Relaxed structures from a DFT study of the gas-phase ligand exchange MoH2Cp2 + AlCl3 → MoH2CpCl + AlCpCl2

They can include metastable forms and fragments. Learned potentials proposed many of the starting structures.

A free molecule (5 C, 1 Cl, 7 H and 1 Mo atoms, singlet), relaxed in ωB97X-D3(BJ):
14
pbc="F F F"
Mo 0.873 0.057 0.795
C -0.696 -1.082 -0.498
H -0.922 -2.143 -0.408
C -1.369 -0.038 0.166
H -2.203 -0.156 0.855
C -0.745 1.198 -0.183
H -1.051 2.182 0.169
C 0.317 0.91 -1.109
H 0.952 1.639 -1.612
C 0.361 -0.518 -1.274
H 1.052 -1.078 -1.904
Cl 2.75 0.535 1.937
H 0.874 -1.585 1.005
H -0.193 0.078 2.061

The reactants' complex (1 Al, 10 C, 3 Cl, 12 H and 1 Mo atoms, singlet), relaxed in ωB97X-D3(BJ):
27
pbc="F F F"
Mo -0.058 0.145 -0.319
C -0.422 -2.073 0.058
H -0.728 -2.549 0.987
C 0.916 -1.893 -0.396
H 1.811 -2.125 0.178
C 0.877 -1.397 -1.738
H 1.737 -1.167 -2.365
C -0.482 -1.268 -2.119
H -0.848 -0.92 -3.083
C -1.283 -1.653 -1.009
H -2.37 -1.651 -0.964
C 1.851 0.843 0.668
H 2.586 0.142 1.058
C 0.763 1.388 1.406
H 0.574 1.255 2.468
C 0.056 2.265 0.517
H -0.842 2.82 0.779
C 0.733 2.293 -0.732
H 0.447 2.882 -1.602
C 1.832 1.402 -0.65
H 2.54 1.191 -1.449
H -0.88 0.899 -1.538
H -1.652 0.513 0.135
Al -1.532 -0.229 1.931
Cl -3.251 -1.481 1.639
Cl -0.181 -1.23 3.295
Cl -2.193 1.597 2.844

An intermediate (1 Al, 10 C, 3 Cl, 12 H and 1 Mo atoms, singlet), relaxed in ωB97X-D3(BJ):
27
pbc="F F F"
Mo -0.323 0.435 -0.006
C -1.392 -1.335 0.945
H -2.329 -1.228 1.49
C -0.087 -1.213 1.497
H 0.136 -0.983 2.537
C 0.844 -1.45 0.435
H 1.923 -1.462 0.6
C 0.152 -2.271 -0.651
H 0.121 -3.349 -0.388
C -1.212 -1.619 -0.444
H -2.06 -1.751 -1.119
C 1.018 2.354 -0.257
H 1.646 2.487 -1.136
C 1.397 1.677 0.925
H 2.374 1.24 1.124
C 0.272 1.68 1.813
H 0.257 1.308 2.835
C -0.799 2.344 1.155
H -1.773 2.568 1.586
C -0.342 2.742 -0.145
H -0.916 3.284 -0.893
H -1.588 0.761 -1.054
H -1.894 0.618 0.433
Al 0.96 -1.984 -2.407
Cl -0.08 -2.775 -4.078
Cl 0.632 0.231 -2.368
Cl 3.063 -2.308 -2.427
